Relaxed structures: Ge0.9375Sn0.0625/Ge on Ge(001)

Each layer is strained to the substrate's lattice, and an alloy is one quasirandom cell.

A superlattice of the two layers (Ge94Sn2), relaxed in r2SCAN:
96
Lattice="7.9903 0 0 0 7.9903 0 0 0 34.2161" pbc="T T T"
Ge 4.007 4 0.73
Ge 7.977 3.996 0.74
Ge 3.996 7.984 0.753
Ge 7.988 7.987 0.762
Ge 2.002 3.999 2.123
Ge 5.987 4 2.176
Ge 2.002 7.985 2.176
Ge 5.987 7.985 2.182
Ge 2.01 2.025 3.551
Ge 5.98 1.999 3.592
Ge 1.997 5.963 3.57
Ge 5.989 5.99 3.612
Ge 0.019 2.018 4.959
Ge 3.974 2.017 5.011
Ge 0.018 5.971 5.011
Ge 3.973 5.971 5.016
Ge 0.081 0.027 6.35
Ge 3.905 0 6.391
Ge 0.001 3.966 6.438
Ge 3.992 3.993 6.479
Ge 1.972 0.024 7.869
Sn 6.006 0.019 7.887
Ge 1.977 3.978 7.883
Ge 6.012 3.968 7.892
Ge 1.993 2.002 9.347
Ge 6.087 5.898 9.348
Ge 1.912 5.998 9.257
Ge 5.988 2.083 9.438
Ge 0.018 2.018 10.812
Ge 3.971 2.024 10.825
Ge 0.028 5.974 10.803
Sn 3.976 5.979 10.81
Ge 0.002 0.003 12.217
Ge 3.995 0.092 12.303
Ge 3.968 3.914 12.346
Ge 0.031 3.995 12.257
Ge 1.979 0.022 13.683
Ge 6.014 0.023 13.68
Ge 1.977 3.976 13.737
Ge 6.015 3.977 13.684
Ge 1.97 1.985 15.146
Ge 6.022 1.998 15.126
Ge 1.996 6.006 15.103
Ge 5.995 5.996 15.083
Ge 4.001 1.993 16.52
Ge 4.001 5.999 16.514
Ge 7.986 6 16.519
Ge 7.986 1.993 16.574
Ge 4.002 -0.001 17.944
Ge 3.998 3.998 17.935
Ge 0 4.009 17.955
Ge 7.986 7.978 17.966
Ge 2.004 4.001 19.363
Ge 5.989 4.001 19.366
Ge 2.004 7.986 19.366
Ge 5.988 7.985 19.376
Ge 2 1.999 20.779
Ge 5.992 2 20.783
Ge 2.004 5.992 20.789
Ge 5.988 5.991 20.793
Ge 0.002 1.998 22.199
Ge 3.995 1.999 22.202
Ge 0.002 5.992 22.202
Ge 3.995 5.992 22.212
Ge 0.001 0.001 23.619
Ge 3.996 0.002 23.623
Ge 0.002 3.994 23.62
Ge 3.996 3.993 23.624
Ge 1.997 0.001 25.039
Ge 5.995 0.001 25.039
Ge 1.997 3.994 25.038
Ge 5.995 3.994 25.039
Ge 1.997 1.998 26.456
Ge 5.994 1.997 26.457
Ge 1.998 5.992 26.454
Ge 5.994 5.992 26.455
Ge 0.002 1.998 27.874
Ge 3.995 1.998 27.872
Ge 0.002 5.991 27.873
Ge 3.995 5.991 27.872
Ge 0.002 -0.001 29.288
Ge 3.994 0 29.289
Ge 0.001 3.994 29.292
Ge 3.995 3.994 29.293
Ge 1.997 0 30.71
Ge 5.994 0 30.701
Ge 1.997 3.993 30.714
Ge 5.994 3.993 30.71
Ge 1.996 1.995 32.134
Ge 5.994 1.991 32.124
Ge 1.996 5.994 32.13
Ge 5.994 5.997 32.12
Ge 4 1.991 33.546
Ge 4 5.997 33.538
Ge 7.985 5.997 33.546
Ge 7.985 1.991 33.55
